Relaxed structures: amorphous Ge20Ga12Te43S25

A learned potential made each cell by melting and quenching, and DFT then relaxed it at 0 K.

A cell of the glass, with its volume free (12 Ga, 20 Ge, 25 S and 43 Te atoms), relaxed in r2SCAN+rVV10:
100
Lattice="14.4582 0 0 0 14.4582 0 0 0 14.4582" pbc="T T T"
Te 5.225 3.015 0.44
Ga 0.003 1.501 0.585
Te 1.018 11.625 0.727
Te 13.486 8.618 0.982
Ga 13.012 12.448 1.044
Te 5.075 12.716 0.963
S 13.792 3.574 1.146
S 2.102 0.965 1.181
Ge 11.465 7.079 1.716
Ge 9.848 10.813 1.944
S 13.01 0.131 1.976
Te 7.453 1.435 1.962
Ge 2.972 2.857 2.139
Te 9.157 8.277 2.15
Te 3.768 9.222 2.352
S 12.002 11.027 2.521
Te 4.957 5.817 2.956
Te 8.273 3.751 3.135
Ge 1.438 12.309 3.165
Te 9.613 0.065 3.416
S 11.967 5.754 3.493
Te 3.933 13.084 3.542
S 0.946 6.724 3.692
Te 8.385 12.028 3.809
Ge 14.388 14.202 3.759
Te 4.599 1.516 4.179
Te 0.549 2.217 4.249
Ga 5.235 8.127 4.217
Ge 2.022 8.613 4.174
Ge 2.623 5.428 4.616
Te 6.075 4.077 4.903
Te 0.626 10.63 4.987
S 11.382 9.07 5.106
Te 7.37 9.22 5.198
Ge 11.308 6.876 5.303
S 13.062 13.548 5.455
S 11.352 2.749 5.571
Te 8.854 6.036 5.801
Ga 2.565 1.795 5.917
Ge 10.075 0.674 6.175
Te 3.466 7.624 6.186
Ge 13.54 3.316 6.403
Te 6.113 13.324 6.405
Te 5.414 10.642 6.681
S 2.086 14.087 6.747
S 8.321 2.143 6.827
Ge 9.776 3.823 6.871
Te 12.993 6.142 7.163
Ga 11.543 9.736 7.28
Ga 14.252 14.182 7.282
S 10.663 11.851 7.402
Te 2.624 3.689 7.651
S 13.61 9.38 8.092
S 13.577 1.708 8.206
S 9.91 8.412 8.417
Te 5.551 0.447 8.758
Ge 3.155 13.953 8.831
S 13.876 12.572 8.925
Ge 11.308 6.702 9.086
Ga 1.029 2.532 9.339
Ge 11.596 12.503 9.29
Te 10.206 4.37 9.443
Te 2.861 11.455 9.434
Te 1.847 7.462 9.659
Te 6.939 3.787 10.14
Te 6.03 8.699 10.071
Te 7.595 11.396 10.06
S 1.904 0.583 10.324
Ga 13.103 9.305 10.261
Te 10.619 0.124 10.406
Te 4.247 6.322 10.391
Ga 9.46 9.655 10.381
Te 4.48 2.604 10.777
S 11.418 10.821 10.815
S 0.412 3.964 10.936
S 12.43 7.223 10.914
Ge 0.822 12.523 10.994
Ge 12.986 2.821 11.538
Ge 5.22 10.909 11.642
S 0.032 10.204 11.85
S 9.443 8.064 11.984
Ga 1.521 8.504 11.996
Te 7.516 0.28 12.422
Te 8.624 2.792 12.36
Ge 7.3 8.205 12.419
Ga 11.872 0.055 12.78
S 14.042 0.922 12.818
Ge 5.193 1.282 12.932
Ga 4.085 6.851 13.078
S 3.409 9.042 13.102
Te 3.722 13.572 13.207
S 12.013 12.37 13.511
Te 0.098 6.733 13.592
Te 6.5 6.169 13.729
Ge 12.347 3.686 13.877
Te 9.315 11.531 13.921
Te 6.761 10.225 14.07
Te 2.382 5.332 14.34
Te 10.625 1.669 14.388
Te 10.49 5.475 14.401

A cell of the glass, with its volume free (12 Ga, 20 Ge, 25 S and 43 Te atoms), relaxed in r2SCAN+rVV10:
100
Lattice="14.4739 0 0 0 14.4739 0 0 0 14.4739" pbc="T T T"
S 2.132 2.187 0.264
Ge 4.735 8.211 0.65
Te 12.712 3.229 0.667
S 5.102 4.491 0.678
Ga 7.447 4.29 0.926
Te 8.45 6.654 0.993
Te 4.839 10.842 1.248
S 11.311 12.112 1.227
Ga 4.009 2.585 1.424
S 11.825 8.216 1.444
Ga 12.7 10.303 1.415
Te 2.13 8.52 1.53
S 5.624 0.883 1.582
Te 11.011 1.135 1.653
Ge 0.386 1.951 1.66
Te 0.497 13.678 1.933
Te 1.179 5.958 2.017
Te 5.879 7.028 2.885
S 8.952 14.009 3.04
S 7.916 3.588 3.147
Te 11.899 4.738 3.171
Te 2.949 13.839 3.181
Ge 10.542 12.402 3.273
Ge 10.175 2.816 3.413
S 13.83 10.267 3.418
Ga 6.28 2.004 3.549
S 0.76 2.896 3.621
S 4.223 3.147 3.668
S 9.521 10.549 3.902
Ga 13.873 12.42 4.11
Ga 2.545 1.664 4.319
Te 2.582 5.93 4.438
S 11.972 13.408 4.67
Te 12.311 8.273 4.902
Ga 8.777 0.272 5.226
Te 2.162 8.462 5.313
Te 6.279 8.142 5.411
Te 5.943 11.418 5.404
S 10.116 2.113 5.504
Te 10.574 5.998 5.581
Te 6.265 0.743 5.72
Ga 8.547 11.087 5.879
Te 1.37 12.014 5.865
Te 6.466 5.26 6.172
Ge 14.064 1.754 6.25
S 2.039 1.728 6.555
S 9.513 13.061 6.691
Ge 0.067 7.888 6.83
Te 14.411 4.534 6.992
Ge 11.259 9.252 7.188
S 9.077 9.513 7.432
S 12.293 11.202 7.477
Ga 1.888 14.05 7.482
Ge 4.172 5.605 7.579
Ge 14.442 10.394 7.598
Ge 12.001 5.453 7.719
Ge 5.001 11.944 7.861
Te 8.392 5.098 8.247
Te 3.44 9.925 8.288
S 3.978 13.882 8.331
Te 13.937 0.006 8.429
Te 8.414 1.495 8.502
Ge 8.698 13.422 8.836
Te 4.758 3.18 8.903
Te 11.967 7.652 9.172
Te 11.175 3.655 9.444
Te 5.384 7.045 9.472
Ge 0.5 4.856 9.591
S 1.306 6.972 9.555
Te 6.909 11.699 9.59
Te 0.141 11.041 10.179
Ge 2.533 3.584 10.325
Ge 6.957 4.132 10.295
Te 10.748 12.593 10.262
Ge 14.154 1.887 10.421
Ge 2.63 10.566 10.703
Ga 3.201 6.909 10.818
S 1.961 1.547 10.924
Te 8.507 2.156 11.169
Te 12.766 5.074 11.227
Te 8.927 8.588 11.246
Te 3.68 12.537 12.006
S 2.936 4.963 12.17
S 6.738 5.322 12.174
S 2.925 8.779 12.235
Te 11.304 9.692 12.267
Te 4.873 1.528 12.441
Te 10.882 14.328 12.416
Te 13.59 0.327 12.564
Ga 5.006 4.089 12.885
Te 7.192 9.208 13.275
Ge 5.73 11.463 13.332
S 14.124 6.828 13.404
Te 10.474 5.58 13.471
Ga 0.957 8.688 13.607
Te 14.113 10.89 13.718
Te 7.761 13.137 13.719
Ge 12.022 7.645 13.791
Ge 6.796 1.036 14.073
S 8.376 2.608 14.175

A cell of the glass, with its volume free (12 Ga, 20 Ge, 25 S and 43 Te atoms), relaxed in r2SCAN+rVV10:
100
Lattice="14.5082 0 0 0 14.5082 0 0 0 14.5082" pbc="T T T"
S 14.269 13.366 0.032
S 11.433 10.892 0.327
Te 5.384 8.546 0.402
Te 7.35 0.139 0.543
Te 2.205 4.748 0.568
Te 10.786 0.399 0.79
S 10.178 4.431 0.843
Ge 13.435 0.741 0.943
Te 3.648 1.048 1.344
S 8.561 7.696 1.377
Ga 5.859 10.95 1.437
Ge 3.049 13.027 1.724
S 8.059 11.215 1.926
Te 0.119 10.071 1.951
Ge 10.47 6.574 2.118
Te 1.288 6.839 2.09
Ge 9.92 2.549 2.179
Te 7.356 2.21 2.368
Ge 12.215 10.886 2.431
S 4.368 11.692 2.953
Te 0.141 1.05 3.23
Te 1.054 12.986 3.438
Te 13.112 4.247 3.494
Te 5.349 6.157 3.487
S 11.817 12.786 3.571
Te 3.353 7.987 3.662
S 11.16 9.501 3.85
Ge 8.077 11.548 4.096
Te 9.106 5.954 4.375
Te 13.396 6.766 4.531
Te 7.035 13.82 4.641
Te 10.315 1.723 4.719
Ge 10.413 11.45 4.697
Te 2.22 4.042 4.782
Te 7.448 9.361 5.494
Ge 4.495 4.885 5.615
Ga 12.25 3.165 5.709
Ge 11.179 6.404 5.863
Te 0.632 10.112 5.939
Te 3.38 14.378 6.062
Te 5.958 2.828 6.376
Te 13.992 12.469 6.744
Ge 5.624 13.333 6.744
S 14.045 2.043 6.751
Ge 8.643 3.631 6.881
S 10.415 11.618 6.926
Ga 1.068 3.792 7.07
S 11.236 8.221 7.217
S 11.453 4.646 7.263
Ge 9.452 9.614 7.258
Te 5.217 10.731 7.3
Te 4.452 6.735 7.51
Ga 1.672 13.437 7.8
Te 0.136 5.95 8.284
Te 1.392 9.255 8.443
Te 8.769 1.451 8.523
Te 8.411 5.991 8.47
Ga 4.763 2.67 8.732
Ge 6.745 14.331 8.729
S 2.59 3.395 8.855
Ga 13.759 1.381 8.986
Ga 2.567 5.688 9.096
Te 2.96 11.449 9.119
S 8.726 9.453 9.311
S 1.249 0.428 9.44
Ga 6.872 10.756 9.514
Te 11.787 14.167 9.469
S 4.902 0.653 9.738
Ge 6.082 6.291 9.713
S 7.649 12.807 10.062
S 5.984 3.962 10.239
Te 13.497 3.466 10.5
Te 11.729 7.423 10.839
Te 13.401 12.155 10.783
Ga 9.618 5.835 10.851
S 5.459 9.67 10.898
Te 3.424 6.587 11.452
S 9.632 3.792 11.792
Te 2.666 13.56 12.043
Ga 4.708 4.241 12.152
Te 10.932 0.362 12.332
Ge 13.223 1.649 12.273
Te 0.225 9.885 12.261
S 2.992 2.742 12.356
Ge 14.461 13.962 12.353
S 8.13 6.746 12.502
Te 6.621 0.909 12.565
Te 1.061 5.868 12.863
Ga 6.397 9.914 12.893
S 8.661 10.221 13.034
Ge 4.07 1.036 13.274
Ga 8.468 4.576 13.545
Te 11.743 7.265 13.605
Ge 9.198 8.227 13.842
Te 2.716 9.399 13.85
S 5.577 12.021 13.859
Ge 3.296 11.923 14.011
S 13.843 2.557 14.213
Ge 13.18 9.552 14.303
Te 6.01 4.353 14.377

A cell of the glass, with its volume free (12 Ga, 20 Ge, 25 S and 43 Te atoms), relaxed in r2SCAN+rVV10:
100
Lattice="14.4926 0 0 0 14.4926 0 0 0 14.4926" pbc="T T T"
Ga 12.892 3.818 0.105
S 11.191 9.266 0.105
Ge 1.703 2.774 0.337
Ga 12.675 7.496 0.275
Te 7.559 7.679 0.284
Te 3.198 8.09 0.368
S 11.412 5.591 0.574
S 11.706 1.958 0.718
Te 4.372 11.838 0.852
Ga 12.587 11.006 0.975
Ge 7.175 11.745 1.048
Ge 13.355 0.172 1.18
S 0.231 4.055 1.402
Ge 1.08 9.34 1.438
Ga 9.432 8.93 1.614
S 7.403 13.896 1.603
Te 3.555 1.74 1.918
S 14.109 7.623 2.102
S 4.931 5.135 2.155
S 8.598 4.529 2.432
Ga 6.925 6.165 2.36
Te 2.74 13.663 2.55
S 8.277 10.648 2.638
Ga 10.561 5.608 2.742
Ga 11.508 2.165 2.953
S 12.693 10.974 3.217
S 9.419 1.28 3.383
S 10.502 7.81 3.437
Ga 12.673 8.795 3.618
Te 1.832 10.581 3.624
Te 4.363 9.453 3.78
S 6.3 2.295 3.915
S 11.943 4.191 3.947
S 12.688 0.542 4.029
Ge 5.062 4.121 4.154
S 6.958 7.441 4.257
Ge 8.354 3.163 4.53
Te 2.746 3.075 4.696
Ge 10.693 0.276 5.018
S 10.23 12.605 4.976
Te 3.268 7.443 5.417
Ge 5.569 6.196 5.495
Te 0.058 6.03 5.574
Te 6.546 13.725 5.894
Te 13.775 8.607 5.968
Ga 11.077 3.988 6.162
S 9.581 5.663 6.298
Te 2.885 12.859 6.27
Ge 8.65 12.405 6.549
Te 8.017 9.92 6.772
Ge 5.158 11.456 6.781
Te 10.744 9.331 6.949
S 0.439 1.333 7.049
Te 13.353 12.502 6.98
Te 10.483 1.656 7.175
Te 2.863 4.471 7.288
Ge 3.131 0.752 7.617
S 6.734 3.101 7.612
Te 13.104 4.97 7.704
Ga 8.259 4.813 7.932
Te 2.173 10.322 7.895
Te 6.267 6.631 8.01
Ga 0.647 3.294 8.219
Ge 11.54 11.35 8.479
Ge 14.303 14.282 8.587
Te 5.93 0.226 8.746
Te 9.565 12.955 8.936
Ge 5.173 4.172 8.961
Te 0.979 8.323 9.503
Te 5.609 12.025 9.581
Te 2.073 14.144 9.94
Te 9.926 4.505 9.957
Ga 3.002 11.629 9.984
Te 12.535 0.571 10.314
S 1.198 3.235 10.406
Te 11.514 8.143 10.568
Te 8.98 2.029 10.708
Te 2.987 6.82 10.657
Te 8.732 8.303 10.806
Te 12.376 10.715 10.887
Te 5.13 8.645 10.972
Te 4.793 1.66 11.153
Ge 14.073 2.233 11.581
Te 6.449 5.374 11.804
Ge 6.94 2.875 12.088
S 2.334 10.998 12.054
S 12.68 3.759 12.347
Te 8.683 13.749 12.418
Te 13.928 7.184 12.521
Ge 8.916 6.23 12.569
Ge 4.153 10.127 13.056
Te 7.917 11.142 13.096
Ge 1.872 6.492 13.188
Te 4.559 13.963 13.225
Te 3.242 4.266 13.384
Te 0.687 0.776 13.467
Ge 6.916 0.197 14.076
S 7.081 2.402 14.28
S 0.122 10.635 14.467
Te 11.617 13.106 14.46

A cell of the glass, with its volume free (12 Ga, 20 Ge, 25 S and 43 Te atoms), relaxed in r2SCAN+rVV10:
100
Lattice="14.3503 0 0 0 14.3503 0 0 0 14.3503" pbc="T T T"
Te 4.559 2.478 0.136
Ge 7.146 8.137 0.183
Te 6.083 11.511 0.17
Te 2.313 13.002 0.338
Ga 13.74 5.164 0.481
Te 10.108 10.487 0.495
Ge 0.476 1.386 0.645
Ge 10.614 13.114 0.595
Ge 0.051 11.72 0.841
S 12.96 3.054 1.054
Ga 0.179 8.21 1.223
Te 12.078 7.053 1.335
Te 4.09 9.358 1.325
S 7.58 3.858 1.62
Te 1.505 6.047 1.814
Te 9.947 3.714 1.978
Te 12.792 13.493 2.001
Te 8.784 14.156 2.118
S 0.246 10.143 2.413
Ge 4.828 7.017 2.592
Ga 3.741 2.434 2.651
S 1.456 2.522 2.784
Te 7.562 7.217 2.803
Ge 2.919 12.933 2.867
S 4.52 0.227 3.106
Te 9.974 10.523 3.315
Te 7.235 11.196 3.594
Te 12.893 6.069 3.85
Te 3.944 10.786 4.031
S 4.7 3.89 4.068
S 1.118 13.288 4.143
Ga 1.139 1.139 4.558
Ge 6.877 8.864 4.776
Te 10.681 7.172 5.136
Ga 4.528 0.168 5.42
S 10.542 3.265 5.44
Te 4.588 7.977 5.466
Te 9.868 13.736 5.536
S 13.556 1.779 5.568
S 6.696 0.968 5.707
S 7.403 4.984 5.755
Te 0.056 8.805 5.847
Ga 3.59 3.635 6.035
Te 12.363 12.413 5.988
S 2.763 1.483 6.17
Ge 9.559 5.104 6.258
Te 2.041 5.694 6.512
Te 4.372 12.286 6.656
Ga 6.868 3.058 6.753
Ga 10.044 1.688 6.918
Te 8.487 8.872 6.86
Ge 13.383 0.285 7.168
Te 0.925 11.016 7.332
Te 12.781 5.183 7.55
S 4.936 3.292 7.929
Ga 13.44 7.664 7.987
Ge 6.653 0.231 8.088
Te 8.68 12.622 8.121
Ge 12.805 10.941 8.247
S 8.291 2.103 8.355
Ge 4.98 5.736 8.376
S 11.755 1.244 8.495
Te 1.113 14.063 8.641
S 11.765 9.08 8.702
Te 10.193 5.462 8.767
Te 4.569 9.148 8.884
Ge 7.065 8.294 9.024
Ge 1.733 5.574 9.147
Te 0.184 3.538 9.524
Ga 10.57 13.865 9.538
S 0.645 7.56 9.81
Te 7.205 5.869 9.967
S 12.093 12.187 10.091
S 3.588 5.557 10.302
Ga 14.112 13.231 10.708
Te 7.639 11.958 10.945
Te 2.205 2.109 11.043
Te 8.481 9.317 10.954
Te 6.05 0.455 11.227
Te 3.725 13.363 11.228
S 9.641 0.397 11.372
S 0.95 11.467 11.45
Te 4.273 8.986 11.634
Ga 13.913 7.251 11.93
Te 10.916 4.206 12.041
Ge 5.221 11.353 11.987
S 11.745 7.86 12.129
Te 8.279 3.233 12.215
Te 13.513 0.86 12.259
Ge 11.507 10.075 12.393
S 13.924 5.079 12.566
Ge 13.925 10.61 12.998
Ge 11.082 0.382 13.102
S 0.796 8.684 13.338
Te 2.125 3.444 13.502
S 8.918 6.733 13.856
Ge 7.568 5 14.002
Te 5.219 6.132 14.133
Ge 10.99 2.721 14.16
Te 6.997 14.252 14.201

A cell of the glass, with its volume free (12 Ga, 20 Ge, 25 S and 43 Te atoms), relaxed in r2SCAN+rVV10:
100
Lattice="14.4934 0 0 0 14.4934 0 0 0 14.4934" pbc="T T T"
Ge 7.979 8.881 0.134
Te 8.128 2.159 0.211
Te 14.152 4.333 0.314
S 1.982 11.629 0.352
Ga 7.04 14.152 0.373
Te 4.457 3.99 0.454
Te 4.094 7.71 0.466
S 10.724 12.109 0.612
S 4.686 14.38 0.615
Ge 11.076 14.39 0.728
Te 8.479 6.331 0.842
Ga 14.285 11.434 0.794
Te 13.712 14.1 0.842
Te 11.761 3.418 1.266
Te 13.614 6.972 1.315
Ge 4.205 1.825 1.807
S 8.772 9.617 2.133
S 2.095 1.507 2.329
Te 3.979 9.863 2.383
Ga 9.27 11.772 2.387
S 7.752 13.498 2.456
Te 13.312 10.078 2.736
Te 9.942 0.631 3.108
Te 2.678 5.176 3.416
S 6.535 6.878 3.411
S 5.641 2.058 3.476
Te 11.13 6.56 3.714
Te 12.171 2.372 3.89
Ge 0.532 8.284 3.912
Te 4.357 13.083 4.17
Ga 2.423 0.39 4.265
Ge 5.218 8.462 4.267
S 8.506 3.87 4.46
Te 10.817 12.278 4.464
Ga 4.357 3.603 4.624
Ge 8.955 8.41 4.635
Ge 10.611 4.351 4.958
Te 0.224 13.84 5.056
Ga 7.186 5.596 5.248
Ge 12.763 7.955 5.302
Te 2.043 10.099 5.413
Te 6.778 10.297 5.414
S 3.259 1.922 5.917
Te 1.886 6.026 5.888
Te 10.983 9.882 6.034
Ge 3.598 7.983 6.103
S 5.384 4.762 6.286
S 0.005 3.302 6.489
S 8.359 7.033 6.692
Te 10.076 1.168 6.848
Te 4.139 12.835 6.878
Te 8.917 13.196 7.06
Ge 1.504 13.16 7.184
Ge 1.769 2.494 7.538
Ge 7.075 8.791 7.54
Te 10.848 4.604 7.619
Te 12.8 6.615 7.564
Te 0.554 10.734 7.675
Te 5.917 1.303 7.819
Ga 13.06 3.084 8.242
Te 4.726 8.151 8.438
Te 12.266 0.628 8.497
Te 7.126 3.799 8.524
S 2.823 3.951 8.912
S 1.167 7.174 8.884
Te 8.613 10.285 8.991
Te 1.408 0.455 9.112
Te 7.365 14.02 9.266
S 12.924 9.965 9.766
Ge 1.204 5.161 9.921
S 9.31 6.912 10.106
S 13.786 4.041 10.198
Te 9.091 3.019 10.386
Ga 14.485 8.471 10.397
Ga 8.432 8.757 11.096
Te 2.352 9.622 11.178
Te 5.347 1.625 11.364
Ge 8.77 5.326 11.548
S 10.998 12.518 11.475
S 6.226 8.725 11.632
Ga 12.881 11.288 11.564
S 0.133 12.844 11.586
S 13.43 7.093 11.868
S 3.811 12.861 11.873
Te 6.269 5.68 12.175
Te 2.36 5.446 12.291
Ge 13.787 0.322 12.618
Ga 1.944 11.819 12.62
Ge 3.752 0.309 12.893
Te 1.605 1.714 12.87
Te 7.25 12.52 12.866
Te 10.032 1.012 12.992
S 9.672 9.311 13.029
Ge 6.171 3.274 13.138
Ga 9.671 11.664 13.07
Ge 2.162 7.938 13.175
Te 10.421 5.652 13.563
Ge 14.226 8.143 13.62
Ge 5.789 9.856 13.62
S 13.164 10.187 13.619
